Relaxed structures from a DFT study of interstitial H in amorphous Ga2O3

They can include metastable forms and reference structures, such as a clean host or a free molecule. Learned potentials proposed many of the starting structures, and made any amorphous part.

A periodic cell (Ga72HO108, charge +1), relaxed in r2SCAN:
181
Lattice="12.9577 0 0 0 12.9577 0 0 0 12.9577" pbc="T T T"
O 3.486 0.455 0.033
Ga 9.06 2.093 0.094
O 11.741 12.387 0.148
O 1.534 5.278 0.329
O 8.057 7.136 0.28
O 10.383 9.035 0.35
Ga 8.023 11.901 0.39
O 4.972 10.913 0.642
Ga 0.562 12.002 0.645
Ga 3.913 2.094 0.712
O 0.121 7.77 0.691
O 2.903 8.131 0.657
O 9.176 0.49 0.835
O 2.263 2.896 0.76
O 10.537 3.07 0.798
O 8.026 3.434 0.835
Ga 6.229 3.796 0.873
Ga 9.573 4.729 0.933
O 11.383 5.587 0.939
O 5.796 8.257 0.943
Ga 1.414 8.757 1.52
O 1.034 10.486 1.607
O 6.204 5.47 1.655
Ga 10.636 12.485 1.711
O 9.215 11.167 1.781
Ga 4.295 8.304 1.916
O 6.911 12.35 1.882
O 5.267 2.463 2.002
Ga 1.58 4.254 1.963
Ga 12.349 6.677 2.035
Ga 8.047 7.054 2.116
Ga 10.345 9.609 2.194
Ga 11.384 2.803 2.346
O 0.675 12.856 2.262
Ga 5.489 11.214 2.438
O 9.127 5.551 2.489
O 0.24 2.961 2.571
O 11.573 11.02 2.574
O 11.076 1.047 2.799
O 8.953 8.535 2.81
O 0.794 5.838 2.888
O 11.662 8.135 2.954
O 4.376 9.779 3.025
O 4.606 12.768 3.014
O 4.102 6.878 3.053
Ga 5.843 1.206 3.201
O 2.934 4.42 3.207
Ga 0.667 1.344 3.342
O 1.898 8.375 3.312
Ga 0.368 11.207 3.293
Ga 8.157 12.134 3.31
Ga 5.666 5.943 3.356
Ga 2.369 6.449 3.744
O 7.139 6.981 3.727
O 10.898 3.918 3.792
O 7.546 0.991 3.853
O 2.374 1.495 4.018
O 6.876 10.979 4.035
O 2.148 11.381 4.058
Ga 2.906 9.693 4.162
Ga 3.256 12.834 4.25
Ga 3.449 3.058 4.332
Ga 9.351 4.934 4.279
O 9.653 12.155 4.335
Ga 10.837 0.489 4.609
H 11.465 3.717 4.561
O 7.959 3.807 4.591
Ga 8.748 8.01 4.61
O 4.944 1.97 4.73
Ga 11.826 8.654 4.693
O 12.722 0.498 4.788
O 5.266 4.882 4.795
O 12.955 10.124 4.815
O 9.747 6.498 5.132
O 10.137 9.297 5.091
Ga 8.268 2.036 5.191
O 2.622 6.626 5.544
O 10.005 1.748 5.675
Ga 7.265 10.704 5.793
O 4.142 12.6 5.847
O 2.9 3.807 5.894
Ga 6.546 4.072 5.907
O 7.669 8.72 5.87
O 3.527 9.555 5.867
Ga 3.977 5.47 6.117
O 12.753 2.872 6.24
O 11.965 7.711 6.242
Ga 5.523 1.01 6.354
Ga 0.405 1.039 6.515
O 6.938 2.314 6.463
O 10.241 4.364 6.519
Ga 11.015 6.091 6.644
Ga 0.452 10.5 6.596
O 6.734 12.58 6.627
Ga 4.396 10.983 6.674
O 4.818 7.128 6.777
Ga 10.132 9.89 6.818
O 8.754 11.096 6.849
Ga 6.267 8.22 6.915
O 5.921 10.074 6.93
O 1.175 12.145 6.872
O 12.815 5.601 7.131
Ga 3.149 8.102 7.094
O 1.34 8.966 7.086
Ga 11.011 2.649 7.195
O 7.348 5.118 7.188
O 2.033 1.529 7.35
O 4.887 4.268 7.329
O 11.663 10.854 7.304
O 11.812 0.834 7.534
Ga 3.345 2.963 7.512
Ga 0.457 7.338 7.472
Ga 0.533 3.979 7.581
O 4.576 1.548 7.909
Ga 7.914 12.317 8.024
Ga 9.018 4.719 8.053
Ga 2.446 12.831 8.073
O 2.205 6.868 8.208
O 9.824 8.914 8.332
O 3.762 11.547 8.3
O 9.533 2.876 8.43
O 2.178 4.118 8.446
O 10.211 6.193 8.389
Ga 11.266 12.312 8.406
Ga 6.131 4.717 8.699
O 6.916 7.991 8.659
O 12.268 3.233 8.786
O 4.151 8.741 8.822
O 9.535 12.956 8.834
O 12.559 7.915 9.06
Ga 8.243 9.158 9.274
O 7.101 0.596 9.427
O 7.57 10.888 9.36
O 7.857 4.882 9.546
Ga 2.736 5.65 9.512
Ga 10.706 7.61 9.515
Ga 5.435 1.504 9.602
O 4.807 5.883 9.616
Ga 5.384 7.668 9.695
Ga 3.684 10.3 9.672
O 1.642 12.733 9.704
Ga 9.395 1.669 9.767
O 1.866 9.961 9.825
O 5.565 3.332 9.903
O 11.912 11.783 10.088
Ga 0.956 8.374 10.243
Ga 12.535 2.543 10.435
Ga 0.707 11.242 10.54
O 4.247 0.526 10.619
O 9.191 8.373 10.67
Ga 7.582 12.176 10.668
O 11.053 1.419 10.779
O 2.022 6.994 10.87
O 2.925 4.43 10.956
O 4.716 10.672 11.129
Ga 2.41 0.602 11.245
O 1.24 2.068 11.212
Ga 8.143 4.314 11.222
O 8.555 2.437 11.272
Ga 4.803 4.473 11.322
O 11.488 7.051 11.273
O 5.984 8.064 11.368
O 0.017 9.528 11.437
O 12.701 4.082 11.531
Ga 10.938 12.604 11.457
O 9.193 12.092 11.578
O 6.626 5.003 12
O 9.676 4.966 12.023
Ga 11.521 5.373 12.03
O 1.42 12.082 12.047
Ga 1.603 3.743 12.095
O 6.643 12.658 12.145
Ga 4.802 12.286 12.22
Ga 11.879 8.475 12.418
Ga 8.748 8.671 12.428
O 4.399 6.001 12.487
Ga 5.749 9.612 12.475
O 4.998 3.117 12.595
Ga 2.673 6.562 12.571
O 7.586 10.111 12.57
Ga 6.137 6.696 12.814

A periodic cell (Ga72HO108, charge +1), relaxed in HSE06:
181
Lattice="12.9577 0 0 0 12.9577 0 0 0 12.9577" pbc="T T T"
O 3.498 0.456 0.018
Ga 9.058 2.088 0.108
O 11.731 12.386 0.165
O 1.556 5.277 0.331
O 8.05 7.148 0.284
O 10.383 9.017 0.345
Ga 8.03 11.894 0.383
O 4.973 10.908 0.629
Ga 3.919 2.092 0.699
O 0.118 7.773 0.7
O 2.903 8.122 0.655
Ga 0.545 11.995 0.657
O 2.274 2.899 0.756
O 10.525 3.074 0.815
O 8.022 3.44 0.815
O 9.173 0.49 0.855
Ga 6.226 3.796 0.872
Ga 9.571 4.728 0.929
O 11.386 5.586 0.943
O 5.787 8.255 0.927
Ga 1.42 8.751 1.516
O 1.035 10.477 1.603
O 6.191 5.462 1.652
Ga 10.63 12.48 1.737
O 9.222 11.157 1.762
Ga 4.296 8.297 1.909
O 6.915 12.326 1.871
O 5.277 2.445 1.981
Ga 1.594 4.251 1.962
Ga 12.357 6.673 2.038
Ga 8.059 7.073 2.114
Ga 10.347 9.606 2.179
Ga 11.399 2.816 2.345
O 0.674 12.836 2.279
Ga 5.484 11.214 2.422
O 9.12 5.556 2.475
O 0.251 2.958 2.568
O 11.581 11 2.562
O 11.113 1.059 2.791
O 8.97 8.536 2.823
O 0.808 5.836 2.881
O 4.104 6.872 3.045
O 11.664 8.12 2.962
O 4.385 9.772 3.015
O 4.609 12.761 3.012
Ga 5.83 1.208 3.203
O 2.937 4.407 3.212
Ga 0.657 1.335 3.34
Ga 5.671 5.947 3.35
O 1.913 8.375 3.303
Ga 0.373 11.181 3.288
Ga 8.146 12.139 3.298
Ga 2.376 6.447 3.742
O 7.141 6.988 3.71
O 7.535 0.997 3.84
O 10.893 3.922 3.789
O 2.368 1.479 4.01
O 6.878 10.994 4.039
O 2.154 11.366 4.055
Ga 2.921 9.687 4.155
Ga 3.256 12.825 4.243
Ga 3.427 3.04 4.335
Ga 9.345 4.95 4.258
O 9.68 12.183 4.256
Ga 10.842 0.517 4.6
H 11.45 3.736 4.563
O 7.968 3.818 4.592
Ga 8.745 8.014 4.621
O 4.926 1.96 4.719
Ga 11.821 8.649 4.695
O 12.716 0.533 4.803
O 5.288 4.901 4.802
O 12.945 10.123 4.818
O 9.732 6.494 5.138
O 10.14 9.283 5.118
Ga 8.261 2.044 5.171
O 2.634 6.615 5.538
O 9.992 1.749 5.67
Ga 7.253 10.721 5.794
O 4.145 12.593 5.836
O 2.916 3.801 5.895
Ga 6.555 4.081 5.907
O 7.647 8.735 5.858
O 3.516 9.553 5.867
Ga 3.992 5.469 6.113
O 11.988 7.672 6.214
Ga 5.517 1.01 6.348
O 12.751 2.88 6.273
O 6.927 2.317 6.43
Ga 0.397 1.05 6.53
O 10.249 4.363 6.535
Ga 0.438 10.498 6.598
O 6.736 12.592 6.629
Ga 11.017 6.084 6.652
Ga 4.374 10.984 6.674
O 4.816 7.142 6.773
Ga 10.121 9.908 6.828
O 8.752 11.12 6.832
Ga 6.255 8.243 6.916
O 5.908 10.092 6.922
O 1.153 12.144 6.879
Ga 3.145 8.097 7.089
O 1.33 8.968 7.091
Ga 11.009 2.65 7.197
O 7.354 5.098 7.205
O 12.805 5.601 7.179
O 4.888 4.279 7.331
O 11.654 10.859 7.317
O 2.031 1.52 7.359
O 11.801 0.835 7.539
Ga 3.344 2.965 7.511
Ga 0.453 7.339 7.479
Ga 0.523 3.982 7.617
O 4.583 1.564 7.897
Ga 7.91 12.326 8.027
Ga 9.023 4.715 8.063
Ga 2.413 12.819 8.085
O 2.204 6.869 8.203
O 9.818 8.917 8.33
O 3.732 11.54 8.294
O 9.549 2.876 8.44
O 2.183 4.121 8.444
O 10.201 6.201 8.387
Ga 11.263 12.317 8.42
Ga 6.132 4.707 8.704
O 6.907 8.012 8.655
O 12.277 3.217 8.814
O 4.148 8.741 8.824
O 9.532 0.007 8.85
O 12.555 7.92 9.064
Ga 8.244 9.16 9.274
O 7.079 0.582 9.423
O 7.595 10.894 9.36
Ga 2.743 5.655 9.505
Ga 10.704 7.61 9.512
Ga 5.425 1.5 9.594
O 7.861 4.858 9.552
O 4.812 5.886 9.61
Ga 5.383 7.669 9.692
Ga 3.678 10.296 9.671
O 1.634 12.726 9.721
Ga 9.434 1.678 9.781
O 5.556 3.328 9.902
O 1.864 9.962 9.85
O 11.909 11.785 10.1
Ga 0.952 8.375 10.246
Ga 12.547 2.541 10.46
O 4.238 0.525 10.611
Ga 0.702 11.239 10.56
O 9.197 8.375 10.664
Ga 7.588 12.187 10.663
O 11.072 1.411 10.795
O 2.019 6.997 10.865
O 2.925 4.444 10.954
O 4.712 10.669 11.123
O 1.255 2.074 11.217
Ga 8.145 4.306 11.231
Ga 2.409 0.599 11.252
O 8.58 2.433 11.279
Ga 4.805 4.476 11.318
O 11.49 7.042 11.272
O 5.985 8.064 11.361
O 0.007 9.52 11.439
Ga 10.94 12.6 11.473
O 12.704 4.076 11.554
O 9.19 12.112 11.586
O 6.629 5.005 11.995
O 9.679 4.965 12.027
Ga 11.522 5.37 12.037
Ga 1.614 3.748 12.097
O 1.399 12.094 12.061
O 6.643 12.643 12.139
Ga 4.806 12.279 12.208
Ga 11.879 8.46 12.418
Ga 8.75 8.669 12.419
O 4.405 6.007 12.469
Ga 5.755 9.611 12.466
O 4.995 3.13 12.595
Ga 2.681 6.56 12.559
O 7.59 10.107 12.559
Ga 6.139 6.697 12.807

A periodic cell (Ga72HO108, charge +1), relaxed in r2SCAN:
181
Lattice="12.9577 0 0 0 12.9577 0 0 0 12.9577" pbc="T T T"
O 3.478 0.448 0.033
Ga 9.053 2.049 0.091
O 11.711 12.332 0.178
O 1.536 5.301 0.293
O 8.057 7.127 0.286
O 10.401 8.986 0.325
Ga 8.065 11.875 0.393
O 10.554 3.075 0.614
O 4.948 10.916 0.626
Ga 0.537 11.989 0.618
Ga 3.915 2.082 0.713
O 2.292 2.928 0.729
O 0.146 7.763 0.665
O 2.931 8.124 0.681
O 9.189 0.468 0.877
O 8.031 3.383 0.891
Ga 6.242 3.779 0.896
Ga 9.535 4.676 0.906
O 5.808 8.275 0.943
O 11.429 5.502 0.982
Ga 1.435 8.732 1.539
O 1.031 10.449 1.544
O 6.221 5.459 1.677
O 9.203 11.091 1.76
Ga 1.649 4.326 1.932
Ga 4.323 8.338 1.939
O 6.902 12.352 1.869
Ga 10.627 12.501 1.875
O 5.251 2.461 2.024
Ga 12.372 6.681 2.013
Ga 8.083 6.984 2.116
Ga 11.478 2.977 2.152
Ga 10.354 9.59 2.152
O 0.876 12.787 2.243
Ga 5.462 11.258 2.397
O 11.57 1.153 2.502
O 9.164 5.472 2.49
O 0.308 3.14 2.55
O 11.6 10.969 2.572
O 9.034 8.435 2.809
O 0.855 5.918 2.865
O 11.711 8.135 2.941
O 4.146 6.921 3.086
O 4.438 9.809 3.056
O 4.595 12.768 3.094
Ga 0.579 1.37 3.153
O 2.978 4.473 3.205
Ga 0.411 11.148 3.236
Ga 5.744 1.266 3.307
O 1.965 8.435 3.337
Ga 8.13 12.22 3.283
Ga 5.681 5.939 3.377
O 7.184 6.944 3.731
O 9.817 12.76 3.695
O 10.614 3.291 3.757
Ga 2.4 6.517 3.753
O 2.307 1.529 3.95
O 7.015 10.936 4.02
O 7.377 0.921 4.053
O 2.142 11.353 4.083
Ga 9.455 4.682 4.221
Ga 2.994 9.72 4.241
Ga 10.83 1.207 4.338
Ga 3.336 3.081 4.348
Ga 3.164 12.862 4.255
Ga 8.86 7.826 4.581
O 7.916 3.772 4.667
Ga 11.847 8.662 4.676
O 12.655 0.83 4.769
O 4.862 2.062 4.798
O 5.252 4.93 4.839
O 12.94 10.145 4.806
O 9.877 6.309 5.042
O 10.131 9.27 5.085
Ga 8.179 2.02 5.305
H 12.792 3.433 5.484
O 2.607 6.684 5.555
Ga 7.406 10.353 5.661
O 9.87 1.636 5.878
O 2.822 3.867 5.912
Ga 6.498 4.084 5.939
O 7.794 8.483 5.907
O 3.635 9.674 5.941
O 4.009 12.688 5.898
Ga 3.935 5.503 6.13
O 11.969 7.707 6.223
O 12.786 2.992 6.344
Ga 5.407 1.066 6.415
Ga 0.404 0.988 6.489
O 6.845 2.317 6.567
O 10.243 4.308 6.628
Ga 11.019 6.06 6.633
Ga 0.47 10.537 6.561
Ga 4.689 11.13 6.703
O 8.753 11.143 6.664
O 4.806 7.119 6.805
Ga 10.168 9.923 6.804
O 1.181 12.185 6.841
Ga 6.327 8.078 6.933
O 6.056 9.941 6.851
O 6.401 12.506 6.857
O 1.363 9.006 7.045
Ga 3.199 8.206 7.126
O 7.309 5.144 7.21
O 12.817 5.63 7.151
O 1.981 1.578 7.324
Ga 10.866 2.607 7.336
O 11.676 10.911 7.282
O 4.83 4.284 7.358
Ga 0.484 7.381 7.435
Ga 3.279 3.012 7.527
O 11.859 0.926 7.588
Ga 0.48 4.076 7.805
Ga 7.867 12.235 7.949
O 4.465 1.57 7.992
Ga 2.547 12.875 7.993
Ga 8.984 4.746 8.092
O 2.224 6.92 8.206
O 9.837 8.975 8.326
O 3.849 11.572 8.285
O 10.188 6.238 8.364
Ga 11.259 12.366 8.388
O 9.414 2.873 8.536
O 2.157 4.163 8.52
Ga 6.102 4.743 8.716
O 6.94 7.945 8.691
O 9.494 12.925 8.723
O 12.175 3.246 8.839
O 4.186 8.776 8.831
O 12.576 7.934 9.034
Ga 8.253 9.133 9.275
O 7.564 10.869 9.315
O 7.176 0.652 9.48
Ga 2.771 5.715 9.536
Ga 10.732 7.625 9.506
Ga 5.452 1.532 9.631
O 7.829 4.955 9.571
O 4.799 5.912 9.631
O 1.733 12.734 9.644
Ga 5.388 7.688 9.715
Ga 3.699 10.347 9.654
Ga 9.162 1.571 9.777
O 1.882 9.986 9.786
O 5.585 3.356 9.923
O 11.926 11.835 10.063
Ga 0.978 8.4 10.215
Ga 12.438 2.513 10.496
Ga 0.722 11.281 10.481
O 4.281 0.545 10.647
O 9.218 8.362 10.658
Ga 7.567 12.122 10.664
O 10.955 1.395 10.769
O 2.059 7.037 10.867
O 2.941 4.45 10.967
O 4.74 10.685 11.115
Ga 2.409 0.611 11.222
O 1.205 2.065 11.19
Ga 8.134 4.321 11.219
O 8.486 2.449 11.31
O 11.524 7.037 11.262
Ga 4.809 4.465 11.361
O 5.993 8.063 11.381
O 0.02 9.545 11.391
O 12.686 4.081 11.527
O 9.188 12.112 11.549
Ga 10.949 12.598 11.488
O 6.632 4.993 12.04
O 9.646 5.035 12.021
Ga 11.508 5.369 12.05
O 1.388 12.115 12.006
Ga 1.599 3.744 12.07
O 6.657 12.626 12.147
Ga 4.807 12.299 12.211
Ga 11.914 8.482 12.391
Ga 8.76 8.649 12.421
O 4.411 5.998 12.511
Ga 5.757 9.619 12.471
O 7.6 10.103 12.515
O 5.026 3.091 12.606
Ga 2.691 6.579 12.572
Ga 6.144 6.699 12.835

A periodic cell (Ga72HO108, charge +1), relaxed in HSE06:
181
Lattice="12.9577 0 0 0 12.9577 0 0 0 12.9577" pbc="T T T"
O 3.489 0.459 0.006
Ga 9.05 2.053 0.105
O 11.704 12.333 0.189
O 1.552 5.3 0.294
O 8.048 7.147 0.294
O 10.399 8.979 0.327
Ga 8.067 11.869 0.386
O 10.547 3.074 0.638
O 4.936 10.919 0.599
Ga 0.522 11.985 0.633
Ga 3.923 2.088 0.695
O 2.304 2.933 0.719
O 0.138 7.765 0.675
O 2.925 8.117 0.677
O 9.182 0.468 0.877
O 8.027 3.392 0.883
Ga 6.24 3.787 0.893
Ga 9.536 4.673 0.912
O 5.792 8.28 0.924
O 11.434 5.502 0.988
Ga 1.436 8.73 1.532
O 1.019 10.443 1.549
O 6.208 5.459 1.673
O 9.21 11.091 1.749
Ga 1.655 4.318 1.929
Ga 4.318 8.33 1.929
O 6.902 12.323 1.855
Ga 10.617 12.498 1.88
O 5.257 2.452 2.001
Ga 12.379 6.676 2.02
Ga 8.098 7.008 2.118
Ga 10.353 9.593 2.15
Ga 11.479 2.975 2.167
O 0.851 12.777 2.259
Ga 5.442 11.264 2.363
O 11.557 1.153 2.521
O 0.316 3.12 2.531
O 9.161 5.489 2.479
O 11.595 10.964 2.58
O 9.048 8.443 2.829
O 0.865 5.911 2.861
O 11.714 8.121 2.952
O 4.436 9.81 3.034
O 4.148 6.916 3.076
O 4.59 12.774 3.064
Ga 0.575 1.364 3.162
O 2.973 4.458 3.209
Ga 0.406 11.135 3.242
Ga 5.735 1.271 3.295
O 1.976 8.43 3.322
Ga 8.119 12.225 3.273
Ga 5.689 5.947 3.371
Ga 2.408 6.508 3.748
O 7.185 6.956 3.716
O 9.807 12.753 3.693
O 10.624 3.324 3.755
O 7.381 0.946 4.008
O 2.303 1.514 3.951
O 7.017 10.96 4.034
O 2.147 11.348 4.075
Ga 9.458 4.702 4.202
Ga 2.996 9.717 4.22
Ga 3.173 12.856 4.241
Ga 10.831 1.183 4.346
Ga 3.325 3.066 4.349
Ga 8.853 7.834 4.599
O 7.931 3.79 4.663
Ga 11.848 8.65 4.682
O 12.654 0.845 4.78
O 4.849 2.043 4.781
O 5.275 4.943 4.84
O 12.941 10.135 4.813
O 9.858 6.309 5.061
O 10.143 9.249 5.118
Ga 8.18 2.033 5.271
H 12.804 3.433 5.51
O 2.624 6.67 5.545
Ga 7.394 10.394 5.676
O 9.865 1.65 5.859
O 2.844 3.855 5.913
Ga 6.518 4.097 5.936
O 7.764 8.515 5.891
O 3.613 9.655 5.926
O 4.044 12.669 5.863
Ga 3.953 5.498 6.124
O 11.996 7.665 6.202
Ga 5.42 1.058 6.405
O 12.802 2.991 6.364
Ga 0.403 0.99 6.497
O 6.844 2.324 6.523
Ga 11.022 6.052 6.645
Ga 0.459 10.527 6.569
O 10.26 4.305 6.655
Ga 4.637 11.111 6.687
O 8.756 11.144 6.68
O 4.809 7.131 6.796
Ga 10.162 9.929 6.817
O 6.031 9.97 6.842
O 1.164 12.178 6.847
Ga 6.311 8.114 6.93
O 6.439 12.527 6.851
Ga 3.189 8.186 7.114
O 1.353 9.002 7.062
O 7.32 5.125 7.226
O 12.81 5.623 7.198
O 1.991 1.558 7.329
Ga 10.868 2.604 7.341
O 11.671 10.909 7.297
O 4.836 4.296 7.357
Ga 3.29 3.009 7.525
Ga 0.478 7.373 7.451
O 11.849 0.919 7.579
Ga 0.482 4.07 7.831
O 4.491 1.587 7.974
Ga 7.877 12.251 7.957
Ga 2.505 12.858 8.018
Ga 8.993 4.739 8.102
O 2.224 6.91 8.198
O 9.835 8.972 8.331
O 3.814 11.565 8.27
O 10.185 6.24 8.368
Ga 11.261 12.367 8.402
O 9.427 2.867 8.543
O 2.167 4.155 8.519
Ga 6.107 4.739 8.717
O 6.931 7.975 8.682
O 9.5 12.93 8.742
O 4.177 8.771 8.825
O 12.191 3.22 8.855
O 12.572 7.933 9.046
Ga 8.256 9.141 9.277
O 7.583 10.88 9.319
O 7.18 0.662 9.489
Ga 2.78 5.715 9.529
Ga 10.727 7.621 9.509
Ga 5.452 1.535 9.622
O 7.836 4.937 9.577
O 4.804 5.918 9.623
Ga 3.691 10.339 9.645
Ga 5.387 7.692 9.708
O 1.719 12.726 9.669
Ga 9.177 1.578 9.79
O 1.878 9.986 9.816
O 5.579 3.359 9.921
O 11.926 11.837 10.076
Ga 0.972 8.4 10.224
Ga 12.442 2.511 10.517
Ga 0.716 11.274 10.51
O 4.275 0.547 10.627
O 9.218 8.369 10.657
Ga 7.577 12.135 10.66
O 10.963 1.391 10.784
O 2.056 7.038 10.861
O 2.941 4.462 10.965
O 4.737 10.684 11.096
Ga 2.405 0.612 11.233
O 1.212 2.071 11.194
Ga 8.138 4.323 11.23
O 8.503 2.454 11.32
O 11.517 7.031 11.268
Ga 4.812 4.472 11.356
O 5.991 8.067 11.372
O 0.01 9.536 11.399
O 12.685 4.079 11.54
Ga 10.947 12.598 11.499
O 9.188 12.115 11.556
O 6.635 5.001 12.037
O 9.648 5.032 12.035
O 1.372 12.124 12.025
Ga 1.606 3.749 12.069
Ga 11.507 5.367 12.062
O 6.654 12.615 12.137
Ga 4.808 12.298 12.183
Ga 11.908 8.47 12.397
Ga 8.759 8.654 12.418
O 4.415 6.007 12.492
Ga 5.758 9.622 12.457
O 7.599 10.101 12.513
O 5.029 3.107 12.602
Ga 2.695 6.577 12.56
Ga 6.144 6.705 12.829

A periodic cell (Ga72HO108, charge +1), relaxed in r2SCAN:
181
Lattice="12.9577 0 0 0 12.9577 0 0 0 12.9577" pbc="T T T"
O 3.509 0.456 0.017
Ga 9.095 2.054 0.107
O 11.717 12.37 0.21
O 1.558 5.293 0.327
O 8.037 7.17 0.257
O 10.41 8.973 0.303
Ga 8.057 11.902 0.325
O 4.918 10.937 0.546
O 2.915 8.134 0.646
Ga 3.949 2.086 0.707
O 10.58 3.059 0.667
O 0.13 7.755 0.679
Ga 0.542 11.999 0.662
O 2.325 2.921 0.754
O 9.169 0.468 0.916
O 8.052 3.393 0.865
Ga 6.269 3.807 0.873
Ga 9.571 4.685 0.926
O 5.802 8.298 0.919
O 11.417 5.527 0.965
Ga 1.42 8.742 1.511
O 1.053 10.468 1.593
O 6.208 5.477 1.665
O 9.216 11.034 1.673
Ga 4.308 8.319 1.897
O 6.912 12.277 1.882
Ga 10.625 12.5 1.861
O 5.33 2.435 1.998
Ga 1.622 4.285 1.959
Ga 12.37 6.661 2.024
Ga 8.047 7.077 2.091
Ga 10.412 9.534 2.129
Ga 11.423 2.969 2.27
Ga 5.371 11.279 2.305
O 0.818 12.812 2.284
O 9.111 5.581 2.431
O 0.291 3.062 2.521
O 11.597 10.961 2.552
O 11.453 1.136 2.66
O 8.992 8.522 2.807
O 0.831 5.879 2.882
O 11.683 8.121 2.943
O 4.386 9.822 2.983
O 4.561 12.79 3.039
O 4.117 6.92 3.061
Ga 8.217 11.813 3.141
O 2.961 4.453 3.224
Ga 5.727 1.253 3.303
Ga 0.542 1.365 3.256
O 1.92 8.399 3.309
Ga 0.389 11.179 3.28
Ga 5.671 5.966 3.361
O 10.565 3.522 3.732
Ga 2.382 6.485 3.749
O 7.136 7.028 3.708
O 9.753 12.559 3.728
O 2.283 1.51 4.02
O 6.98 10.897 4.084
O 2.147 11.357 4.103
O 7.358 0.88 4.215
Ga 9.419 4.84 4.164
Ga 2.941 9.695 4.161
Ga 3.173 12.861 4.274
Ga 3.305 3.068 4.376
Ga 10.859 0.851 4.465
O 7.897 3.855 4.609
Ga 8.775 7.938 4.595
Ga 11.812 8.664 4.681
O 12.685 0.576 4.816
O 4.854 2.037 4.786
O 5.246 4.953 4.821
O 12.934 10.134 4.812
H 7.163 0.244 4.974
O 9.793 6.423 5.058
O 10.114 9.322 5.072
Ga 8.297 2.207 5.347
O 2.612 6.671 5.553
O 9.929 1.613 5.845
Ga 7.367 10.538 5.795
O 4.163 12.628 5.826
O 2.84 3.859 5.937
Ga 6.508 4.163 5.933
O 7.726 8.621 5.925
O 3.586 9.559 5.856
Ga 3.945 5.494 6.131
O 11.92 7.738 6.243
O 12.76 2.88 6.328
Ga 5.471 1.087 6.41
Ga 0.398 1.068 6.53
O 6.884 2.412 6.535
O 6.775 12.688 6.539
O 10.205 4.333 6.571
Ga 11.005 6.055 6.601
Ga 0.464 10.528 6.576
Ga 4.448 11.004 6.638
O 8.827 11.167 6.743
O 4.809 7.133 6.794
Ga 10.184 9.894 6.817
Ga 6.27 8.189 6.939
O 5.974 10.08 6.92
O 1.195 12.167 6.851
O 1.347 8.98 7.047
O 12.809 5.627 7.098
Ga 3.142 8.12 7.088
O 7.325 5.185 7.22
Ga 11.032 2.676 7.257
O 11.69 10.872 7.319
O 2.05 1.539 7.352
O 4.853 4.296 7.352
Ga 0.44 7.363 7.443
Ga 3.31 2.998 7.545
Ga 0.511 4.018 7.62
O 11.877 0.875 7.662
O 4.545 1.579 7.95
Ga 7.947 12.358 7.954
Ga 9.013 4.733 8.074
Ga 2.456 12.84 8.067
O 2.189 6.894 8.217
O 9.831 8.934 8.317
O 3.794 11.565 8.259
O 10.205 6.215 8.361
Ga 11.287 12.325 8.435
O 9.521 2.875 8.471
O 2.152 4.142 8.491
Ga 6.125 4.737 8.714
O 6.916 8 8.678
O 9.54 -0.001 8.834
O 4.16 8.757 8.792
O 12.232 3.326 8.85
O 12.565 7.94 9.042
Ga 8.257 9.162 9.263
O 7.618 10.908 9.288
O 7.084 0.586 9.381
Ga 2.74 5.669 9.524
Ga 10.72 7.603 9.495
Ga 5.45 1.525 9.612
O 7.855 4.887 9.563
O 4.804 5.897 9.625
Ga 3.695 10.322 9.629
Ga 5.369 7.678 9.688
O 1.676 12.713 9.708
Ga 9.429 1.662 9.795
O 1.884 9.971 9.799
O 5.575 3.347 9.917
O 11.915 11.77 10.119
Ga 0.989 8.372 10.203
Ga 12.54 2.555 10.456
Ga 0.717 11.233 10.548
O 4.251 0.537 10.604
O 9.214 8.372 10.645
Ga 7.598 12.181 10.615
O 11.076 1.408 10.799
O 2.05 7.005 10.865
O 2.946 4.44 10.971
O 4.77 10.692 11.05
O 1.256 2.074 11.207
Ga 8.156 4.296 11.227
O 11.516 7.012 11.245
Ga 2.402 0.602 11.257
O 8.56 2.415 11.291
Ga 4.816 4.471 11.344
O 5.968 8.063 11.356
O 0.055 9.508 11.421
Ga 10.971 12.602 11.507
O 12.727 4.078 11.561
O 9.195 12.15 11.573
O 6.649 4.995 12.026
O 9.664 5.005 12.025
Ga 11.521 5.348 12.041
Ga 1.626 3.744 12.105
O 1.396 12.096 12.056
Ga 4.817 12.317 12.133
O 6.665 12.665 12.109
Ga 11.913 8.438 12.373
Ga 8.758 8.676 12.397
Ga 5.753 9.626 12.422
O 4.419 6.001 12.501
O 7.589 10.124 12.482
O 5.042 3.107 12.604
Ga 2.693 6.564 12.567
Ga 6.148 6.712 12.806
